Relaxed structures from a DFT study of Fe on Sc's site in ScAl7N8 (Cm)

They can include metastable forms and reference structures, such as a clean host or a free molecule. Learned potentials proposed many of the starting structures, and made any amorphous part.

A periodic cell (Al56FeN64Sc7, charge -1, atomic moments summing to 3.7 μB), relaxed in r2SCAN:
128
Lattice="-10.0372 -6.3218 -0.0035 10.0372 -6.3218 0.0035 0.0141 -6.3218 10.9645" pbc="T T T"
N -2.949 -9.494 0
Al 0.036 -9.522 0.028
N 1.992 -9.477 0.017
Sc 5.011 -9.473 0.004
N -7.927 -6.309 0.008
Al -4.997 -6.321 0.03
N -3.032 -6.323 0.016
Sc -0.015 -6.322 -0.001
N 2.055 -6.32 0
Al 5.035 -6.32 0.035
N 6.955 -6.322 0.018
N 1.989 -3.158 0.017
Sc 5.016 -3.166 0.006
Al 0.034 -3.122 0.028
Al -2.421 -11.083 0.924
Al 2.546 -11.086 0.941
Al -7.503 -7.864 0.934
Al -2.463 -7.927 0.941
Al 2.541 -7.889 0.946
Al 7.605 -7.887 0.928
Al -2.465 -4.718 0.94
Al 2.54 -4.749 0.944
N -0.553 -11.001 0.972
N -0.579 -8.006 0.986
N -5.596 -7.815 0.99
N 4.419 -7.806 0.998
N -5.59 -4.824 0.992
N 4.418 -4.833 0.996
N -0.581 -4.64 0.985
N -0.573 -1.647 0.96
Al -4.982 -11.084 2.742
N -3.075 -11.082 2.746
Al 0.039 -11.066 2.718
Al -4.983 -7.884 2.744
Al 0.03 -7.928 2.747
Al 5.053 -7.88 2.748
Al -4.982 -4.757 2.746
Al 0.029 -4.715 2.745
Al 0.033 -1.579 2.704
N 1.952 -11.046 2.763
N -8.091 -7.914 2.757
N -3.071 -7.891 2.757
N 1.938 -7.917 2.761
N 6.959 -7.884 2.753
N -3.071 -4.754 2.758
N 1.938 -4.724 2.759
N -0.619 -9.494 3.541
N -5.636 -6.321 3.547
N 4.39 -6.32 3.55
N -0.62 -3.149 3.539
Al 2.512 -12.642 3.639
Al -2.5 -9.493 3.634
Al 7.536 -9.474 3.637
Al 2.505 -6.32 3.642
Al -2.431 -12.644 3.651
N -0.518 -12.646 3.665
Al -7.457 -9.477 3.653
N -5.534 -9.483 3.662
Al 2.584 -9.485 3.659
N 4.505 -9.481 3.668
Al -2.433 -6.322 3.659
N -0.517 -6.321 3.665
N -2.949 -12.646 5.479
Al 0.039 -12.646 5.503
N 1.995 -12.644 5.502
N -7.966 -9.483 5.48
Al -4.976 -9.484 5.509
N -3.022 -9.483 5.497
Sc 0 -9.483 5.479
N 2.074 -9.482 5.485
Al 5.062 -9.482 5.515
N 7.017 -9.486 5.502
Sc -5.015 -6.322 5.48
N -2.942 -6.323 5.485
Al 0.041 -6.324 5.522
N 1.997 -6.322 5.502
Sc 5.017 -6.322 5.482
Sc -0.003 -3.168 5.478
Al -2.457 -14.21 6.427
Al 2.559 -14.241 6.43
Al -2.458 -11.08 6.426
Al 7.587 -11.082 6.442
Al -7.482 -11.048 6.433
Al 2.56 -11.047 6.431
Al -2.451 -7.888 6.437
Al 2.557 -7.917 6.437
N -0.574 -14.133 6.469
N -0.575 -11.16 6.469
N -5.594 -10.969 6.47
N 4.445 -10.97 6.475
N -5.593 -7.996 6.469
N 4.445 -7.997 6.474
N -0.568 -7.812 6.482
N -0.568 -4.838 6.487
Al -4.982 -14.241 8.234
N -3.07 -14.244 8.237
Al 0.034 -14.213 8.233
N 1.944 -14.21 8.239
N -8.085 -11.076 8.238
Al 0.033 -11.079 8.232
N 1.943 -11.078 8.24
N 6.966 -11.055 8.247
Al -4.983 -11.047 8.233
N -3.071 -11.05 8.236
Al 5.06 -11.048 8.238
Al -4.978 -7.919 8.233
N -3.074 -7.915 8.241
N 1.955 -7.888 8.244
Al 0.043 -7.869 8.267
Al 0.04 -4.79 8.274
N -0.622 -12.646 9.025
N -5.637 -9.482 9.026
N 4.401 -9.485 9.032
Al -2.424 -15.813 9.143
N -0.511 -15.804 9.143
Al 2.514 -15.808 9.129
N -5.527 -12.644 9.141
Al -2.507 -12.646 9.123
Al 2.583 -12.644 9.142
N 4.493 -12.644 9.145
Al -2.427 -9.48 9.14
N -0.514 -9.491 9.142
Al 2.514 -9.48 9.13
N -0.613 -6.336 9.065
Al -7.467 -12.639 9.166
Al 7.566 -12.647 9.159
Fe -9.963 -12.637 10.953
N -2.941 -9.475 10.961

A periodic cell (Al56FeN64Sc7, charge +1, atomic moments summing to 3.7 μB), relaxed in r2SCAN:
128
Lattice="-10.0372 -6.3218 -0.0035 10.0372 -6.3218 0.0035 0.0141 -6.3218 10.9645" pbc="T T T"
Sc -5.025 -9.475 0
N -2.936 -9.498 0.005
Al 0.036 -9.493 -0.001
N 1.975 -9.481 0.011
Fe -10.019 -6.322 0.001
N -8.14 -6.323 0.004
Al -4.981 -6.322 0.025
N -3.037 -6.322 0.019
Al 5.024 -6.322 0.023
N 6.97 -6.322 0.016
Sc -5.026 -3.167 0
N 1.975 -3.164 0.01
N -2.937 -3.146 0.005
Al -2.466 -11.08 0.924
N -0.518 -11.066 0.926
Al -2.458 -7.923 0.944
Al 2.545 -7.884 0.946
Al 7.571 -7.885 0.927
Al 2.546 -4.76 0.946
Al -2.458 -4.721 0.944
N -0.518 -1.578 0.925
Al 2.504 -11.043 0.963
N -0.578 -8.02 0.979
Al -7.533 -7.923 0.96
N -5.655 -7.788 0.972
N 4.428 -7.816 0.984
N -5.655 -4.855 0.971
N 4.428 -4.827 0.983
N -0.578 -4.623 0.979
N -3.064 -11.083 2.735
Al 0.033 -11.068 2.748
Al -10.004 -7.898 2.745
Al -5.005 -7.879 2.74
N -3.093 -7.888 2.742
Al 0.033 -7.925 2.742
Al 5.053 -7.884 2.741
N 6.973 -7.883 2.739
Al -5.005 -4.765 2.74
N -3.093 -4.756 2.742
Al 5.053 -4.76 2.741
Al 0.033 -4.718 2.742
N 1.931 -11.047 2.761
N -8.106 -7.918 2.758
N 1.939 -7.917 2.756
N 1.939 -4.727 2.756
N -0.631 -9.499 3.517
N -5.653 -6.322 3.542
N 4.4 -6.322 3.54
N -0.632 -3.145 3.517
Al 2.507 -12.644 3.647
Al -2.517 -9.484 3.627
Al 7.52 -9.483 3.631
Al -2.444 -6.322 3.648
Al 2.513 -6.322 3.638
Al -2.438 -12.644 3.658
N -0.522 -12.644 3.664
Al -7.456 -9.489 3.659
N -5.537 -9.483 3.656
Al 2.581 -9.477 3.662
N 4.5 -9.482 3.659
N -0.523 -6.322 3.658
N -2.951 -12.644 5.477
Al 0.04 -12.644 5.514
N 1.993 -12.644 5.499
Sc 5.019 -12.643 5.48
N -7.978 -9.483 5.476
Al -4.976 -9.482 5.508
N -3.019 -9.477 5.491
Sc -0.016 -9.478 5.473
N 2.059 -9.483 5.479
Al 5.062 -9.483 5.511
N 7.019 -9.488 5.495
Sc 10.021 -9.487 5.477
N -2.947 -6.322 5.474
Al 0.039 -6.322 5.515
N 1.992 -6.322 5.496
Sc 5.013 -6.322 5.48
Al -2.467 -14.21 6.424
Al 2.558 -14.24 6.427
Al -2.467 -11.077 6.425
Al 7.578 -11.084 6.431
Al -7.483 -11.045 6.417
Al 2.558 -11.047 6.426
Al -2.459 -7.881 6.428
Al 2.554 -7.92 6.42
N -0.581 -14.133 6.468
N -0.581 -11.153 6.467
N -5.6 -10.968 6.471
N 4.446 -10.968 6.473
N -5.591 -7.996 6.47
N 4.437 -7.997 6.474
N -0.574 -7.799 6.497
N -0.574 -4.844 6.497
N -3.081 -14.235 8.242
Al 0.042 -14.202 8.224
N 1.949 -14.212 8.237
Al -9.992 -11.067 8.25
N -8.092 -11.072 8.236
N -3.081 -11.053 8.242
Al 0.042 -11.086 8.224
N 1.949 -11.076 8.237
Al 5.064 -11.051 8.232
N 6.985 -11.061 8.25
Al -4.992 -11.042 8.232
Al -4.973 -7.914 8.229
N -3.052 -7.905 8.247
N 1.945 -7.894 8.239
Al 5.046 -7.923 8.235
Al 0.045 -7.899 8.253
N -0.618 -12.644 9.027
N -5.63 -9.475 9.033
N 4.408 -9.49 9.036
Al -2.429 -15.802 9.136
N -0.515 -15.798 9.138
Al 2.525 -15.797 9.12
Al -7.49 -12.644 9.1
Al -2.499 -12.644 9.123
Al 2.585 -12.644 9.136
N 4.502 -12.643 9.141
Al -2.43 -9.485 9.136
N -0.516 -9.49 9.138
Al 2.525 -9.492 9.121
N -0.548 -6.322 9.146
N -5.575 -12.644 9.164
Al 7.541 -12.644 9.158
Sc 0.001 -12.644 10.962
N 2.073 -12.644 10.962
Al 0.051 -9.473 10.963

A periodic cell (Al56FeN64Sc7, charge +3, atomic moments summing to 1.8 μB), relaxed in r2SCAN:
128
Lattice="-10.0372 -6.3218 -0.0035 10.0372 -6.3218 0.0035 0.0141 -6.3218 10.9645" pbc="T T T"
Sc -5.019 -9.471 0.001
N -2.921 -9.511 0.009
N 1.974 -9.49 0.009
Fe -10.012 -6.322 0.001
N -8.219 -6.322 0.002
Al -4.965 -6.322 0.025
N -3.018 -6.322 0.02
Sc -0.02 -6.322 0.01
Al 4.977 -6.321 0.022
N 6.925 -6.322 0.018
Sc -5.021 -3.171 0
N 1.973 -3.154 0.009
N -2.921 -3.133 0.009
N -0.513 -11.189 0.86
Al -2.551 -11.097 0.925
Al -2.457 -7.929 0.95
Al 7.486 -7.869 0.928
Al -2.457 -4.715 0.95
N -0.514 -1.457 0.86
Al 2.525 -11.022 0.978
N -0.572 -8.052 0.977
Al -7.513 -7.944 0.975
Al 2.541 -7.883 0.952
N -5.655 -7.784 0.969
N 4.422 -7.824 0.984
N -5.655 -4.86 0.968
Al 2.541 -4.761 0.951
N 4.422 -4.818 0.984
N -0.572 -4.593 0.977
N -3.07 -11.088 2.736
Al -5 -7.879 2.743
N -3.089 -7.892 2.741
Al 0.04 -7.929 2.743
Al 5.037 -7.883 2.748
N 6.968 -7.878 2.74
Al -5 -4.764 2.743
N -3.089 -4.753 2.741
Al 5.037 -4.76 2.748
Al 0.04 -4.715 2.743
Al 0.054 -14.198 2.79
Al 0.055 -11.089 2.79
N 1.93 -11.053 2.757
N -8.108 -7.913 2.753
N 1.938 -7.919 2.758
N 1.938 -4.725 2.757
N -0.635 -9.52 3.487
N -5.646 -6.322 3.539
N 4.393 -6.322 3.542
N -0.635 -3.124 3.487
Al -2.527 -9.486 3.625
Al 7.511 -9.48 3.628
Al 2.507 -6.322 3.643
Al -2.451 -12.644 3.669
N -0.531 -12.644 3.665
Al 2.523 -12.644 3.654
Al -7.457 -9.494 3.667
N -5.539 -9.481 3.657
Al 2.581 -9.472 3.67
N 4.498 -9.484 3.66
Al -2.449 -6.322 3.651
N -0.524 -6.322 3.661
N -2.953 -12.644 5.482
Al 0.044 -12.644 5.525
N 1.991 -12.644 5.495
Sc 5.016 -12.644 5.482
N -8.001 -9.482 5.477
Al -4.971 -9.48 5.509
N -3.007 -9.477 5.493
Sc -0.04 -9.467 5.47
N 2.036 -9.483 5.48
Al 5.066 -9.485 5.512
N 7.03 -9.488 5.496
Sc 9.998 -9.499 5.473
N -2.945 -6.322 5.477
Al 0.047 -6.322 5.523
N 1.991 -6.322 5.501
Sc 5.009 -6.322 5.484
Al -2.465 -14.208 6.426
Al 2.555 -14.242 6.424
Al -2.465 -11.079 6.427
Al 7.568 -11.088 6.435
Al -7.48 -11.042 6.409
Al 2.555 -11.045 6.423
Al -2.469 -7.877 6.432
Al 2.557 -7.923 6.412
N -0.576 -14.141 6.464
N -0.575 -11.147 6.464
N -5.601 -10.965 6.472
N 4.443 -10.966 6.472
N -5.594 -7.999 6.469
N 4.437 -8 6.475
N -0.579 -7.783 6.532
N -0.579 -4.861 6.533
N -3.078 -14.235 8.244
Al 0.046 -14.194 8.219
N 1.947 -14.214 8.238
N -8.087 -11.073 8.243
N -3.078 -11.052 8.244
Al 0.047 -11.093 8.219
N 1.947 -11.074 8.238
Al -4.986 -11.04 8.229
Al 5.051 -11.049 8.229
Al -4.986 -7.916 8.226
N 1.951 -7.893 8.246
Al 5.051 -7.925 8.232
Al 0.075 -17.343 8.252
N 6.985 -11.062 8.257
N -3.052 -7.903 8.254
Al 0.075 -7.945 8.251
N -0.608 -12.644 9.037
N -5.625 -9.477 9.037
N 4.412 -9.488 9.041
Al -2.434 -15.799 9.133
N -0.518 -15.798 9.14
Al 2.538 -15.79 9.117
Al -7.463 -12.644 9.069
Al -2.493 -12.644 9.12
Al 2.58 -12.644 9.132
N 4.498 -12.643 9.137
Al -2.435 -9.489 9.134
N -0.518 -9.49 9.139
Al 2.538 -9.497 9.117
N -5.571 -12.644 9.169
Al 7.445 -12.643 9.172
N -0.533 -6.322 9.287
Al 0.077 -15.793 10.928
Al 0.076 -9.496 10.928
N 2.066 -12.644 10.963

A periodic cell (Al56FeN64Sc7, charge -2, atomic moments summing to 3 μB), relaxed in r2SCAN:
128
Lattice="-10.0372 -6.3218 -0.0035 10.0372 -6.3218 0.0035 0.0141 -6.3218 10.9645" pbc="T T T"
Al 0.023 -9.552 0.034
N -2.961 -9.495 -0.001
N 1.989 -9.469 0.012
Al -5.026 -6.32 0.028
N -3.039 -6.318 0.018
Sc -0.022 -6.307 0.001
N 2.055 -6.327 0
Al 5.031 -6.322 0.035
N 6.934 -6.323 0.019
N 2.038 -3.199 0.007
Sc 4.995 -3.172 0.011
Al 0.069 -3.029 0.013
Fe 0.245 -0.329 0.028
Al -2.397 -11.095 0.912
Al 2.542 -11.071 0.931
Al -7.554 -7.853 0.886
Al -2.466 -7.928 0.936
Al 2.534 -7.891 0.945
Al 7.547 -7.885 0.945
Al 2.546 -4.763 0.948
Al -2.456 -4.705 0.937
N -0.554 -11.033 0.953
N -0.58 -8.004 0.981
N -5.609 -7.819 0.989
N 4.414 -7.808 1.002
N -5.587 -4.815 1
N 4.421 -4.847 1.005
N -0.57 -4.615 0.975
N -0.676 -1.689 1.063
Al -4.974 -11.088 2.742
N -3.069 -11.086 2.749
Al 0.031 -11.077 2.687
Al -10.011 -7.904 2.736
Al -4.987 -7.886 2.734
Al 0.027 -7.932 2.741
Al -4.978 -4.757 2.747
Al 0.025 -4.708 2.738
N 1.951 -11.049 2.756
N -8.094 -7.916 2.752
N -3.072 -7.89 2.758
N 1.938 -7.918 2.763
Al 5.038 -7.884 2.756
N 6.933 -7.887 2.779
N -3.067 -4.754 2.762
N 1.935 -4.727 2.762
N -0.611 -9.498 3.544
N -5.633 -6.323 3.547
Al 2.514 -12.646 3.627
Al -7.453 -9.476 3.643
Al -2.492 -9.493 3.629
Al 7.537 -9.476 3.646
Al 2.501 -6.319 3.643
N 4.385 -6.319 3.553
N -0.62 -3.159 3.57
Al -2.429 -12.645 3.654
N -0.517 -12.642 3.682
N -5.53 -9.485 3.659
Al 2.576 -9.492 3.658
N 4.496 -9.487 3.672
Al -2.426 -6.324 3.659
N -0.511 -6.324 3.668
Sc 0.009 -15.809 5.494
N -2.945 -12.642 5.484
Al 0.044 -12.642 5.507
N 2.002 -12.644 5.495
N -7.953 -9.478 5.473
Al -4.966 -9.478 5.504
N -3.01 -9.477 5.499
Sc -0.001 -9.475 5.49
N 2.076 -9.485 5.482
Al 5.064 -9.486 5.514
N 7.015 -9.487 5.508
Sc -5.004 -6.323 5.478
N -2.932 -6.324 5.488
Al 0.041 -6.326 5.536
N 2 -6.32 5.501
Sc 5.021 -6.322 5.481
Al -2.454 -14.209 6.43
Al 2.565 -14.237 6.427
Al -2.451 -11.077 6.429
Al 2.561 -11.05 6.428
Al 7.595 -11.082 6.449
Al -7.475 -11.042 6.423
Al 2.559 -7.919 6.431
N -0.573 -14.127 6.473
N -0.57 -11.16 6.47
N -5.587 -10.963 6.46
N 4.447 -10.974 6.474
N -5.587 -7.993 6.468
N 4.449 -7.999 6.466
Al -2.429 -7.882 6.453
N -0.549 -7.81 6.514
N -0.564 -4.833 6.49
Al -4.974 -14.244 8.226
N -3.065 -14.242 8.236
Al 0.033 -14.208 8.239
N 1.945 -14.208 8.234
N -8.083 -11.067 8.219
Al 0.033 -11.076 8.236
N 1.947 -11.077 8.233
Al 5.066 -11.051 8.238
N 6.966 -11.055 8.248
Al -4.975 -11.039 8.223
N -3.07 -11.045 8.233
Al -4.971 -7.914 8.234
N -3.07 -7.907 8.249
N 1.98 -7.889 8.231
Al -10 -11.107 8.285
Al 0.061 -7.846 8.354
N -0.625 -12.644 9.024
N -5.64 -9.479 9.015
N 4.414 -9.486 9.022
Al -2.425 -15.812 9.147
N -0.512 -15.794 9.143
Al 2.512 -15.808 9.125
Al -7.443 -12.63 9.131
N -5.506 -12.639 9.116
Al -2.511 -12.642 9.126
Al 2.577 -12.642 9.141
N 4.486 -12.644 9.144
Al -2.426 -9.477 9.146
N -0.527 -9.507 9.134
Al 2.529 -9.481 9.125
N -0.609 -6.296 9.081
Al 7.59 -12.638 9.176
N -7.81 -12.586 10.923
Sc 5.009 -15.796 10.963
N -2.968 -9.475 10.959

A periodic cell (Al56FeN64Sc7, atomic moments summing to 4.5 μB), relaxed in r2SCAN:
128
Lattice="-10.0372 -6.3218 -0.0035 10.0372 -6.3218 0.0035 0.0141 -6.3218 10.9645" pbc="T T T"
N -2.945 -9.496 0.002
Al 0.036 -9.514 0.017
N 1.983 -9.488 0.014
Sc 5.013 -9.481 0.004
Fe -9.991 -6.321 -0.001
N -8.021 -6.322 -0.003
Al -4.977 -6.322 0.028
N -3.022 -6.322 0.018
Sc -0.019 -6.322 0.002
N 2.051 -6.322 0.001
Al 5.026 -6.322 0.03
N 6.955 -6.322 0.018
N 1.983 -3.155 0.014
Sc 5.013 -3.162 0.005
N -2.945 -3.148 0.002
Al 0.036 -3.13 0.017
Al -2.455 -11.08 0.926
Al 2.535 -11.08 0.944
N -0.555 -11.05 0.943
Al -7.502 -7.885 0.94
Al -2.461 -7.927 0.943
Al 2.539 -7.892 0.944
Al 7.582 -7.885 0.93
Al 2.539 -4.752 0.945
Al -2.462 -4.716 0.943
N -0.555 -1.593 0.942
N -0.578 -8.02 0.983
N -5.612 -7.803 0.981
N 4.419 -7.812 0.991
N -5.612 -4.841 0.981
N 4.419 -4.831 0.99
N -0.578 -4.623 0.984
N -3.074 -11.082 2.744
Al 0.035 -11.068 2.728
Al -10.002 -7.897 2.725
Al -4.99 -7.882 2.743
Al 0.031 -7.928 2.745
Al 5.049 -7.883 2.745
N 6.963 -7.884 2.747
Al -4.99 -4.761 2.742
Al 5.05 -4.761 2.744
Al 0.031 -4.716 2.745
N 1.941 -11.051 2.756
N -8.096 -7.915 2.752
N -3.078 -7.89 2.752
N 1.936 -7.919 2.757
N -3.078 -4.754 2.752
N 1.936 -4.725 2.758
N -0.625 -9.5 3.527
N -5.643 -6.322 3.544
N 4.392 -6.322 3.545
N -0.625 -3.144 3.527
Al 2.511 -12.644 3.643
Al -2.51 -9.489 3.633
Al 7.528 -9.477 3.636
Al 2.506 -6.322 3.638
Al -2.437 -12.644 3.655
N -0.521 -12.644 3.663
Al -7.456 -9.482 3.655
N -5.535 -9.482 3.66
Al 2.582 -9.484 3.658
N 4.502 -9.483 3.664
Al -2.437 -6.322 3.655
N -0.519 -6.322 3.661
N -2.949 -12.644 5.48
Al 0.04 -12.644 5.509
N 1.994 -12.644 5.501
Sc 5.02 -12.644 5.481
N -7.972 -9.483 5.478
Al -4.976 -9.483 5.51
N -3.019 -9.48 5.496
Sc -0.009 -9.477 5.477
N 2.065 -9.482 5.481
Al 5.061 -9.483 5.513
N 7.019 -9.486 5.5
N -2.944 -6.322 5.481
Al 0.041 -6.322 5.519
N 1.994 -6.322 5.498
Sc 5.014 -6.322 5.481
Sc -0.009 -3.167 5.477
Al -2.46 -14.209 6.426
Al 2.558 -14.241 6.43
Al -2.46 -11.078 6.426
Al 7.581 -11.082 6.438
Al -7.48 -11.048 6.426
Al 2.558 -11.046 6.43
Al -2.456 -7.883 6.434
Al 2.557 -7.918 6.43
N -0.575 -14.133 6.47
N -0.575 -11.154 6.469
N -5.595 -10.968 6.472
N 4.445 -10.969 6.475
N -5.592 -7.996 6.471
N 4.443 -7.997 6.474
N -0.571 -7.8 6.497
N -0.571 -4.843 6.496
Al -4.983 -14.242 8.232
N -3.072 -14.239 8.239
Al 0.039 -14.208 8.231
N 1.946 -14.211 8.24
N -8.086 -11.078 8.239
Al 0.039 -11.079 8.231
N 1.946 -11.077 8.24
N 6.974 -11.058 8.249
Al -4.983 -11.044 8.233
N -3.072 -11.049 8.239
Al 5.06 -11.049 8.237
Al -4.977 -7.916 8.233
N -3.064 -7.908 8.245
N 1.951 -7.888 8.242
Al -9.992 -11.087 8.261
Al 0.045 -7.879 8.265
N -0.617 -12.644 9.028
N -5.633 -9.48 9.03
N 4.404 -9.485 9.034
Al -2.428 -15.807 9.14
N -0.513 -15.803 9.144
Al 2.52 -15.804 9.125
Al -7.462 -12.644 9.142
Al -2.5 -12.644 9.122
Al 2.582 -12.644 9.141
N 4.495 -12.643 9.144
Al -2.428 -9.48 9.14
N -0.513 -9.485 9.144
Al 2.519 -9.484 9.125
N -0.586 -6.322 9.126
N -5.538 -12.643 9.152
Al 7.549 -12.644 9.161

A periodic cell (Al56FeN64Sc7, charge +2, atomic moments summing to 2.8 μB), relaxed in r2SCAN:
128
Lattice="-10.0372 -6.3218 -0.0035 10.0372 -6.3218 0.0035 0.0141 -6.3218 10.9645" pbc="T T T"
Sc -5.02 -9.473 0.005
N -2.924 -9.514 0.014
N 1.972 -9.494 0.013
Al -4.973 -6.322 0.026
N -3.022 -6.322 0.026
Sc -0.023 -6.322 0.019
N 2.049 -6.322 0.002
Al 5.001 -6.321 0.022
N 6.95 -6.321 0.015
Sc -5.022 -3.169 0.005
N -2.925 -3.13 0.013
N 1.971 -3.15 0.012
N -0.526 -11.165 0.935
Al -2.517 -11.098 0.939
Al 2.539 -7.887 0.95
Al 7.518 -7.867 0.942
Al 2.539 -4.756 0.949
N -0.527 -1.477 0.93
Al 2.51 -11.043 0.972
N -0.574 -8.055 0.979
Al -7.527 -7.922 0.967
Al -2.458 -7.933 0.952
N -5.658 -7.785 0.972
N 4.423 -7.819 0.985
N -5.658 -4.859 0.971
N 4.423 -4.823 0.984
Al -2.459 -4.711 0.952
N -0.575 -4.588 0.978
N -3.075 -11.088 2.747
Al -5.005 -7.879 2.744
N -3.093 -7.892 2.744
Al 0.036 -7.934 2.746
Al 5.039 -7.883 2.749
N 6.963 -7.878 2.75
Al -5.004 -4.765 2.743
N -3.093 -4.752 2.744
Al 5.038 -4.76 2.749
Al 0.036 -4.709 2.745
Al 0.04 -14.199 2.786
Al 0.04 -11.086 2.788
N 1.927 -11.054 2.763
N -8.11 -7.911 2.758
N 1.936 -7.921 2.758
N 1.936 -4.723 2.758
N -0.637 -9.512 3.508
N -5.65 -6.322 3.544
N 4.391 -6.322 3.543
N -0.637 -3.13 3.506
Al -2.525 -9.487 3.633
Al 7.512 -9.479 3.636
Al -2.448 -6.322 3.65
N -0.525 -6.321 3.65
Al 2.505 -6.322 3.64
Al -2.45 -12.644 3.677
N -0.532 -12.643 3.688
Al 2.514 -12.643 3.657
Al -7.459 -9.487 3.665
N -5.541 -9.481 3.659
Al 2.579 -9.478 3.668
N 4.497 -9.484 3.662
N -2.957 -12.644 5.492
Al 0.04 -12.644 5.536
N 1.99 -12.644 5.504
Sc 5.016 -12.644 5.485
N -7.99 -9.479 5.478
Al -4.976 -9.481 5.512
N -3.017 -9.48 5.497
Sc -0.027 -9.478 5.475
N 2.048 -9.486 5.481
Al 5.062 -9.485 5.515
N 7.022 -9.486 5.5
Sc 10.009 -9.488 5.478
N -2.946 -6.322 5.475
Al 0.042 -6.322 5.511
N 1.991 -6.322 5.497
Sc 5.006 -6.322 5.485
Al -2.468 -14.209 6.434
Al 2.556 -14.241 6.431
Al -2.468 -11.078 6.435
Al 7.574 -11.086 6.432
Al -7.482 -11.043 6.412
Al 2.557 -11.046 6.43
Al -2.464 -7.88 6.428
Al 2.557 -7.923 6.415
N -0.581 -14.139 6.479
N -0.581 -11.15 6.479
N -5.6 -10.966 6.475
N 4.445 -10.968 6.478
N -5.593 -7.998 6.474
N 4.438 -7.999 6.477
N -0.577 -7.794 6.502
N -0.576 -4.851 6.504
Al 0.043 -14.203 8.233
N 1.946 -14.214 8.243
Al -9.972 -11.055 8.237
N -8.085 -11.071 8.234
Al 0.043 -11.086 8.232
N 1.946 -11.075 8.243
Al 5.06 -11.052 8.235
Al -4.99 -11.042 8.234
Al -4.978 -7.914 8.232
Al 0.065 -7.913 8.238
N 1.952 -7.896 8.237
Al 5.048 -7.924 8.237
N -3.079 -14.238 8.252
N -3.08 -11.051 8.252
N 6.988 -11.064 8.254
N -3.05 -7.902 8.25
N -0.611 -12.644 9.046
N -5.626 -9.476 9.04
N 4.412 -9.49 9.044
Al -2.431 -15.806 9.139
N -0.516 -15.812 9.143
Al 2.531 -15.797 9.12
Al -7.478 -12.645 9.083
Al -2.495 -12.644 9.126
Al 2.58 -12.644 9.138
N 4.497 -12.644 9.142
Al -2.431 -9.482 9.138
N -0.517 -9.477 9.141
Al 2.532 -9.492 9.119
N -5.571 -12.644 9.168
Al 7.511 -12.645 9.162
N -0.524 -6.326 9.183
Al 0.065 -15.824 10.946
N -8.174 -12.644 10.944
Al 0.065 -9.463 10.944
Fe 0.018 -6.32 10.953

A periodic cell (Al28FeN32Sc3, charge +2, net moment 3 μB), relaxed in HSE06:
64
Lattice="-5.0116 6.3218 5.4805 5.0116 6.3218 -5.4805 -5.0257 6.3218 -5.484" pbc="T T T"
Al 0.047 11.089 -8.158
N -0.622 9.518 -7.426
Al -2.508 9.499 -7.331
Al -2.456 12.644 -7.284
N -0.532 12.645 -7.261
Al -2.509 15.79 -7.331
N -3.155 6.323 -5.476
Al 0.009 6.323 -5.457
N 1.936 6.323 -5.465
N 2.075 9.447 -5.457
Al -4.955 9.477 -5.496
N -3.03 9.485 -5.463
Sc -0.018 9.488 -5.473
N -2.981 12.645 -5.468
Al -4.955 15.812 -5.497
N -3.03 15.805 -5.462
Sc -5.048 12.645 -5.45
N -5.519 7.795 -4.543
N -0.635 7.802 -4.51
Al -2.501 7.937 -4.493
Al 2.516 7.87 -4.543
N -5.59 10.913 -4.49
Al -2.47 11.094 -4.519
N -0.579 11.156 -4.458
Al -2.471 14.195 -4.518
N -5.59 14.377 -4.491
N -5.52 17.494 -4.544
N -3.078 4.729 -2.698
Al 0.021 4.775 -2.737
N 1.949 4.765 -2.739
Al -4.965 7.879 -2.677
N -3.078 7.916 -2.699
Al 0.021 7.871 -2.738
N 1.949 7.88 -2.739
Al -4.989 11.029 -2.722
N -3.066 11.068 -2.699
Al 0.049 11.053 -2.714
N -3.066 14.222 -2.699
Al -4.989 14.26 -2.723
N -0.604 6.323 -1.908
N -5.634 9.449 -1.945
Al -7.492 12.645 -1.885
Al -2.434 3.15 -1.807
N -0.517 3.167 -1.82
Al -2.486 6.323 -1.817
Al -2.435 9.495 -1.807
N -0.518 9.478 -1.821
N -5.584 12.645 -1.813
Al -2.52 12.645 -1.802
N -0.529 12.644 -1.768
N -2.999 6.323 0.041
Sc -5.03 9.479 0.007
N -2.937 9.52 0.023
Fe -10.005 12.645 -0.01
Al -4.963 6.323 0.067
Al -2.496 11.098 0.937
Al -2.453 4.704 0.955
N -5.591 7.812 1.023
Al -2.453 7.942 0.955
Al -7.512 11.031 0.988
N -5.646 11.165 0.971
N -3.071 4.743 2.765
Al -4.962 7.914 2.767
N -3.071 7.903 2.765
